Relaxed structures: R-3m CsICl2(01-12) on I-42d ZnSnP2(101)

2 cells of CsICl2(01-12) on 2 of ZnSnP2(101), with [01-1-1] along [010]; the film is strained by +3.4% and +1.1% in the plane and −2.1% along its normal. The learned potential PET-MAD placed the film on the substrate, for up to three pairs of terminations. DFT then relaxed up to 6 Å on each side of the interface, with the rest of the substrate held and the rest of the film rigid, and the same atoms of each slab alone.

The interface (20 Cl, 10 Cs, 10 I, 40 P, 20 Sn and 20 Zn atoms), relaxed in r2SCAN+rVV10:
120
Lattice="5.6306 0 0 0 12.6116 0 0 0 60.48" pbc="T T F"
P 1.626 2.097 6.831
Zn 0.043 0.63 7.308
Zn 0.43 3.7 8.037
P 1.545 5.768 8.086
P 4.13 11.84 8.137
Sn 2.813 1.265 8.881
Sn 0.311 7.521 9.313
P 1.612 9.582 9.349
P 4.363 3.159 9.552
Sn 2.852 5.058 10.142
Sn 5.618 11.353 10.139
P 1.412 0.689 10.91
P 4.161 7.052 10.951
Zn 0.03 2.533 11.436
Zn 2.757 8.938 11.381
P 1.298 4.45 12.048
P 4.097 10.756 12.058
Zn 2.815 0.032 12.684
Zn 0 6.338 12.684
P 4.223 1.867 13.203
P 1.408 8.173 13.203
Sn 2.815 3.813 13.943
Sn 0 10.119 13.943
P 4.346 5.704 14.573
P 1.531 12.01 14.573
Sn 0 1.289 15.203
Sn 2.815 7.595 15.203
P 1.408 3.234 15.943
P 4.223 9.54 15.943
Zn 0 5.07 16.462
Zn 2.815 11.376 16.462
P 4.1 0.655 17.092
P 1.285 6.961 17.092
Zn 2.815 2.546 17.722
Zn 0 8.851 17.722
P 4.223 4.381 18.241
P 1.408 10.687 18.241
Sn 0 0.021 18.981
Sn 2.815 6.327 18.981
P 1.531 1.912 19.611
P 4.346 8.218 19.611
Sn 0 3.803 20.241
Sn 2.815 10.108 20.241
P 1.408 5.748 20.981
P 4.223 12.054 20.981
Zn 2.815 1.278 21.501
Zn 0 7.584 21.501
P 4.1 3.169 22.13
P 1.285 9.475 22.13
Zn 2.815 5.059 22.76
Zn 0 11.365 22.76
P 1.408 0.589 23.28
P 4.223 6.895 23.28
Sn 0 2.535 24.02
Sn 2.815 8.841 24.02
P 1.531 4.426 24.65
P 4.346 10.732 24.65
Sn 2.815 0.011 25.279
Sn 0 6.316 25.279
P 4.223 1.956 26.019
P 1.408 8.262 26.019
Zn 2.804 3.776 26.533
Zn 0.016 10.117 26.525
P 4.097 5.669 27.161
P 1.281 12.003 27.177
Zn 2.848 7.584 27.761
Zn 5.552 1.215 27.881
P 1.393 3.061 28.312
P 4.197 9.461 28.272
Sn 0.002 5.011 29.047
Sn 2.826 11.437 29.092
P 1.497 6.95 29.613
P 4.444 0.565 29.902
Sn 3.031 2.582 30.155
Sn 0.08 8.949 30.189
Zn 3.103 6.256 31.09
P 1.328 10.925 31.078
P 4.428 4.39 31.16
P 4.128 8.142 32.028
Cl 1.702 2.193 32.313
Zn 2.881 10.035 32.523
Cl 0.002 7.442 33.328
I 2.104 4.283 34.083
I 3.027 11.209 34.785
Cl 2.415 6.049 35.779
Cs 5.603 1.442 35.871
Cs 0.075 8.947 36.309
Cl 0.72 11.685 37.927
Cl 2.75 2.325 38.181
Cl 2.842 8.415 38.309
I 0.845 2.199 39.933
Cs 3.661 5.352 39.933
I 0.845 8.505 39.933
Cs 3.661 11.658 39.933
Cl 4.515 2.199 41.576
Cl 4.515 8.505 41.576
Cl 0.87 5.352 42.255
Cl 0.87 11.658 42.255
Cs 1.725 2.199 43.899
I 4.54 5.352 43.899
Cs 1.725 8.505 43.899
I 4.54 11.658 43.899
Cl 2.579 5.352 45.542
Cl 2.579 11.658 45.542
Cl 4.565 2.199 46.221
Cl 4.565 8.505 46.221
I 2.604 2.199 47.865
Cs 5.42 5.352 47.865
I 2.604 8.505 47.865
Cs 5.42 11.658 47.865
Cl 0.649 2.205 49.522
Cl 0.649 8.511 49.522
Cl 2.618 5.356 50.248
Cl 2.618 11.662 50.248
Cs 3.474 2.204 51.774
Cs 3.474 8.509 51.774
I 0.662 5.346 51.958
I 0.662 11.652 51.958
Cl 4.345 5.346 53.565
Cl 4.345 11.651 53.565

The strained slab of R-3m CsICl2(01-12) alone (20 Cl, 10 Cs and 10 I atoms), relaxed in r2SCAN+rVV10:
40
Lattice="5.6306 0 0 0 12.6116 0 0 0 33.6" pbc="T T F"
Cl 4.763 5.333 7.182
Cl 4.772 11.639 7.183
I 2.82 5.336 8.772
I 2.829 11.642 8.773
Cs 0.011 2.186 8.942
Cs 0.009 8.492 8.942
Cl 0.845 5.339 10.494
Cl 0.853 11.644 10.494
Cl 2.836 2.186 11.182
Cl 2.836 8.49 11.182
I 0.877 2.184 12.835
Cs 3.692 5.337 12.835
I 0.877 8.49 12.835
Cs 3.692 11.643 12.835
Cl 4.546 2.184 14.478
Cl 4.546 8.49 14.478
Cl 0.902 5.337 15.157
Cl 0.902 11.643 15.157
Cs 1.756 2.184 16.801
I 4.572 5.337 16.801
Cs 1.756 8.49 16.801
I 4.572 11.643 16.801
Cl 2.611 5.337 18.444
Cl 2.611 11.643 18.444
Cl 4.596 2.184 19.123
Cl 4.596 8.49 19.123
I 2.636 2.184 20.767
Cs 5.451 5.337 20.767
I 2.636 8.49 20.767
Cs 5.451 11.643 20.767
Cl 0.68 2.19 22.424
Cl 0.68 8.496 22.424
Cl 2.649 5.341 23.15
Cl 2.649 11.647 23.15
Cs 3.506 2.188 24.676
Cs 3.506 8.494 24.676
I 0.694 5.331 24.86
I 0.694 11.637 24.86
Cl 4.376 5.33 26.467
Cl 4.376 11.636 26.467

The interface (20 Cl, 10 Cs, 10 I, 40 P, 20 Sn and 20 Zn atoms), relaxed in r2SCAN+rVV10:
120
Lattice="5.6306 0 0 0 12.6116 0 0 0 60.48" pbc="T T F"
P 3.436 7.502 7.54
P 4.135 11.939 8.289
P 1.857 6.051 8.402
Zn 2.985 9.81 8.351
Zn 0.897 3.569 8.51
Sn 2.649 1.422 8.981
Sn 5.453 7.52 9.187
P 4.492 3.18 9.766
P 1.253 9.507 9.851
Sn 5.478 11.521 10.385
Sn 2.96 5.093 10.526
P 1.448 0.72 11.158
P 4.223 7.065 11.316
Zn 0.043 2.511 11.729
Zn 2.73 8.911 11.683
P 1.301 4.44 12.332
P 4.07 10.764 12.351
Zn 2.815 0.032 12.983
Zn 0 6.338 12.983
P 4.223 1.867 13.503
P 1.408 8.173 13.503
Sn 2.815 3.813 14.243
Sn 0 10.119 14.243
P 4.346 5.704 14.872
P 1.531 12.01 14.872
Sn 0 1.289 15.502
Sn 2.815 7.595 15.502
P 1.408 3.234 16.242
P 4.223 9.54 16.242
Zn 0 5.07 16.762
Zn 2.815 11.376 16.762
P 4.1 0.655 17.392
P 1.285 6.961 17.392
Zn 2.815 2.546 18.021
Zn 0 8.851 18.021
P 4.223 4.381 18.541
P 1.408 10.687 18.541
Sn 0 0.021 19.281
Sn 2.815 6.327 19.281
P 1.531 1.912 19.911
P 4.346 8.218 19.911
Sn 0 3.803 20.54
Sn 2.815 10.108 20.54
P 1.408 5.748 21.28
P 4.223 12.054 21.28
Zn 2.815 1.278 21.8
Zn 0 7.584 21.8
P 4.1 3.169 22.43
P 1.285 9.475 22.43
Zn 2.815 5.059 23.06
Zn 0 11.365 23.06
P 1.408 0.589 23.579
P 4.223 6.895 23.579
Sn 0 2.535 24.319
Sn 2.815 8.841 24.319
P 1.531 4.426 24.949
P 4.346 10.732 24.949
Sn 2.815 0.011 25.579
Sn 0 6.316 25.579
P 4.223 1.956 26.319
P 1.408 8.262 26.319
Zn 2.881 3.835 26.805
Zn 5.615 10.105 26.824
P 1.244 11.982 27.457
P 4.167 5.674 27.573
Zn 5.611 1.262 28.102
Zn 2.824 7.575 28.085
P 1.498 3.087 28.538
P 4.214 9.415 28.571
Sn 2.658 11.208 29.393
Sn 0.122 4.942 29.465
P 4.178 0.519 29.881
P 1.516 7.043 30.014
Sn 2.814 2.493 30.6
Sn 5.402 8.808 30.726
Zn 0.143 0.122 31.505
Zn 3.277 7.456 31.502
P 1.345 10.682 31.53
P 4.868 3.816 31.645
P 0.791 2.323 32.212
Cl 3.843 12.523 33.528
Cl 3.052 6.519 33.619
I 5.257 6.456 35.131
Cs 2.783 3.14 35.151
Cs 2.633 9.678 35.212
I 0.058 0.021 35.264
Cl 1.599 6.389 36.706
Cl 1.991 0.098 36.978
Cl 5.534 3.232 37.523
Cl 5.509 9.537 37.552
Cs 4.672 0.082 39.183
I 1.856 3.236 39.183
Cs 4.672 6.388 39.183
I 1.856 9.541 39.183
Cl 3.817 3.235 40.826
Cl 3.817 9.541 40.826
Cl 1.832 0.082 41.505
Cl 1.832 6.388 41.505
I 3.792 0.083 43.149
Cs 0.977 3.235 43.149
I 3.792 6.388 43.149
Cs 0.977 9.541 43.149
Cl 0.122 0.082 44.792
Cl 0.122 6.388 44.792
Cl 3.767 3.235 45.471
Cl 3.767 9.541 45.471
Cs 2.912 0.082 47.114
I 0.097 3.236 47.114
Cs 2.912 6.388 47.114
I 0.097 9.541 47.114
Cl 2.053 3.241 48.772
Cl 2.053 9.547 48.772
Cl 0.084 0.086 49.498
Cl 0.084 6.392 49.498
Cs 4.858 3.24 51.024
Cs 4.858 9.545 51.024
I 2.039 0.076 51.208
I 2.039 6.382 51.208
Cl 3.988 0.076 52.815
Cl 3.988 6.382 52.815
